Relaxed crystal structures

Pd2S (Immm), relaxed in r2SCAN+rVV10:
{"group": "Immm", "cell": {"a": 2.764, "b": 3.584, "c": 9.411}, "sites": [["Pd", "4i", 0, 0, 0.3383], ["S", "2b", 0, 0.5, 0.5]]}

Pd2S (P41212), relaxed in r2SCAN+rVV10:
{"group": "P4_12_12", "cell": {"a": 3.67, "c": 14.077}, "sites": [["Pd", "8b", 0.502, 0.2259, 0.0916], ["S", "4a", 0.0041, 0.0041, 0]]}

Pd16S7 (I-43m), no spin, relaxed in r2SCAN+rVV10:
{"group": "I-43m", "cell": {"a": 8.946}, "sites": [["Pd", "24g", 0.3305, 0.3305, 0.0824], ["Pd", "8c", 0.3838, 0.3838, 0.3838], ["S", "8c", 0.1556, 0.1556, 0.1556], ["S", "6b", 0, 0.5, 0.5]]}

Pd2S (I41/amd), relaxed in r2SCAN+rVV10:
{"group": "I4_1/amd", "origin": 2, "cell": {"a": 6.876, "c": 4.187}, "sites": [["Pd", "8d", 0, 0, 0.5], ["S", "4a", 0, 0.75, 0.125]]}

Pd2S (I-43d), relaxed in r2SCAN+rVV10:
{"group": "I-43d", "cell": {"a": 8.326}, "sites": [["Pd", "24d", 0.029, 0, 0.25], ["S", "12a", 0.375, 0, 0.25]]}

Pd2S (Fmm2), relaxed in r2SCAN+rVV10:
{"group": "Fmm2", "cell": {"a": 12.519, "b": 12.469, "c": 8.959}, "sites": [["Pd", "8d", 0.3296, 0, 0.0824], ["Pd", "8c", 0, 0.3273, 0.9187], ["Pd", "16e", 0.207, 0.1253, 0.3309], ["Pd", "16e", 0.1209, 0.2068, 0.6704], ["Pd", "8d", 0.1158, 0, 0.8873], ["S", "8d", 0.1525, 0, 0.1568], ["S", "8c", 0, 0.1508, 0.8469], ["S", "4a", 0, 0, 0.4933], ["S", "8b", 0.25, 0.25, 0.0036]]}

Pd2S (I-42d), relaxed in r2SCAN+rVV10:
{"group": "I-42d", "cell": {"a": 6.261, "c": 10.034}, "sites": [["Pd", "16e", 0.3017, 0.9086, 0.0249], ["S", "8d", 0.3598, 0.25, 0.125]]}

Pd2S (P4/mmm), no spin, relaxed in r2SCAN+rVV10:
{"group": "P4/mmm", "cell": {"a": 3.921, "c": 3.129}, "sites": [["Pd", "2e", 0, 0.5, 0.5], ["S", "1a", 0, 0, 0]]}

Pd2S (P21212), relaxed in r2SCAN+rVV10:
{"group": "P2_12_12", "cell": {"a": 5.017, "b": 5.037, "c": 51.312}, "sites": [["Pd", "4c", 0.2503, 0.2498, 0.0295], ["Pd", "4c", 0.2493, 0.7492, 0.0885], ["Pd", "4c", 0.2524, 0.2469, 0.1475], ["Pd", "4c", 0.2392, 0.7409, 0.2065], ["Pd", "4c", 0.3122, 0.2072, 0.2635], ["Pd", "4c", 0.1778, 0.7229, 0.2855], ["Pd", "4c", 0.746, 0.8565, 0.3199], ["Pd", "4c", 0.237, 0.6462, 0.3429], ["Pd", "4c", 0.3514, 0.2318, 0.3772], ["Pd", "4c", 0.1482, 0.7333, 0.3986], ["Pd", "4c", 0.7339, 0.8526, 0.4333], ["Pd", "4c", 0.234, 0.6475, 0.4546], ["Pd", "4c", 0.3521, 0.2339, 0.4893], ["S", "2a", 0, 0, 0], ["S", "2a", 0, 0, 0.059], ["S", "2a", 0, 0, 0.941], ["S", "2a", 0, 0, 0.118], ["S", "2a", 0, 0, 0.882], ["S", "2a", 0, 0, 0.1771], ["S", "2a", 0, 0, 0.823], ["S", "2a", 0, 0, 0.238], ["S", "2a", 0, 0, 0.7651], ["S", "2a", 0, 0, 0.6934], ["S", "2a", 0, 0, 0.3599], ["S", "2a", 0, 0, 0.5839], ["S", "2a", 0, 0, 0.472]]}

Pd2S (P-4m2), no spin, relaxed in r2SCAN+rVV10:
{"group": "P-4m2", "cell": {"a": 3.14, "c": 5.035}, "sites": [["Pd", "2g", 0, 0.5, 0.3224], ["S", "1a", 0, 0, 0]]}

Pd2S (Imma), relaxed in r2SCAN+rVV10:
{"group": "Imma", "cell": {"a": 13.38, "b": 6.589, "c": 4.481}, "sites": [["Pd", "8f", 0.1193, 0, 0], ["Pd", "4e", 0, 0.25, 0.6728], ["Pd", "4d", 0.25, 0.25, 0.75], ["S", "8i", 0.1314, 0.25, 0.3556]]}

Pd2S (P-43m), relaxed in r2SCAN+rVV10:
{"group": "P-43m", "cell": {"a": 8.9}, "sites": [["Pd", "12i", 0.331, 0.331, 0.0825], ["Pd", "12i", 0.8285, 0.8285, 0.5826], ["Pd", "4e", 0.8839, 0.8839, 0.8839], ["S", "4e", 0.1564, 0.1564, 0.1564], ["S", "4e", 0.6534, 0.6534, 0.6534], ["S", "3c", 0, 0.5, 0.5], ["S", "3d", 0.5, 0, 0]]}

Pd2S (P21212), relaxed in r2SCAN+rVV10:
{"group": "P2_12_12", "cell": {"a": 5.053, "b": 4.983, "c": 43.709}, "sites": [["Pd", "4c", 0.2513, 0.2484, 0.0347], ["Pd", "4c", 0.2467, 0.7466, 0.1041], ["Pd", "4c", 0.2587, 0.2425, 0.1736], ["Pd", "4c", 0.2419, 0.7227, 0.2427], ["Pd", "4c", 0.3598, 0.2548, 0.2867], ["Pd", "4c", 0.149, 0.738, 0.315], ["Pd", "4c", 0.7303, 0.848, 0.3553], ["Pd", "4c", 0.2318, 0.6506, 0.3806], ["Pd", "4c", 0.3534, 0.2363, 0.4213], ["Pd", "4c", 0.1464, 0.7359, 0.4468], ["Pd", "4c", 0.7328, 0.8512, 0.4875], ["S", "2a", 0, 0, 0], ["S", "2a", 0, 0, 0.0694], ["S", "2a", 0, 0, 0.9306], ["S", "2a", 0, 0, 0.1389], ["S", "2a", 0, 0, 0.8613], ["S", "2a", 0, 0, 0.2076], ["S", "2a", 0, 0, 0.7914], ["S", "2a", 0, 0, 0.2742], ["S", "2a", 0, 0, 0.6656], ["S", "2a", 0, 0, 0.4017], ["S", "2a", 0, 0, 0.5333]]}

Pd2S (Pmna), relaxed in r2SCAN+rVV10:
{"group": "Pmna", "cell": {"a": 6.449, "b": 4.969, "c": 6.103}, "sites": [["Pd", "4e", 0.243, 0, 0], ["Pd", "4h", 0, 0.3454, 0.2608], ["S", "4g", 0.25, 0.6649, 0.25]]}

Pd2S (I41/a), relaxed in r2SCAN+rVV10:
{"group": "I4_1/a", "origin": 2, "cell": {"a": 9.209, "c": 8.778}, "sites": [["Pd", "8c", 0, 0, 0], ["Pd", "16f", 0.623, 0.9592, 0.1165], ["Pd", "8e", 0, 0.25, 0.4264], ["S", "16f", 0.0726, 0.9428, 0.7466]]}

Pd2S (Pbam), relaxed in r2SCAN+rVV10:
{"group": "Pbam", "cell": {"a": 6.349, "b": 9.541, "c": 3.242}, "sites": [["Pd", "4g", 0.0253, 0.2451, 0], ["Pd", "4h", 0.1989, 0.5794, 0.5], ["S", "4g", 0.2347, 0.919, 0]]}

Pd2S (P21212), no spin, relaxed in r2SCAN+rVV10:
{"group": "P2_12_12", "cell": {"a": 5, "b": 5.035, "c": 27.777}, "sites": [["Pd", "4c", 0.2537, 0.2454, 0.0546], ["Pd", "4c", 0.2384, 0.7402, 0.1638], ["Pd", "4c", 0.3121, 0.2069, 0.2692], ["Pd", "4c", 0.1782, 0.7231, 0.3102], ["Pd", "4c", 0.7467, 0.8565, 0.3737], ["Pd", "4c", 0.2386, 0.6462, 0.4165], ["Pd", "4c", 0.3495, 0.2306, 0.4801], ["S", "2a", 0, 0, -0.0001], ["S", "2a", 0, 0, 0.1094], ["S", "2a", 0, 0, 0.8908], ["S", "2a", 0, 0, 0.2219], ["S", "2a", 0, 0, 0.7836], ["S", "2a", 0, 0, 0.6506], ["S", "2a", 0, 0, 0.4474]]}

Pd2S (P-421c), relaxed in r2SCAN+rVV10:
{"group": "P-42_1c", "cell": {"a": 7.96, "c": 7.874}, "sites": [["Pd", "4c", 0, 0, 0.3339], ["Pd", "8e", 0.091, 0.2593, 0.095], ["Pd", "8e", 0.0995, 0.6413, 0.3803], ["S", "2a", 0, 0, 0], ["S", "8e", 0.0142, 0.7146, 0.6449]]}
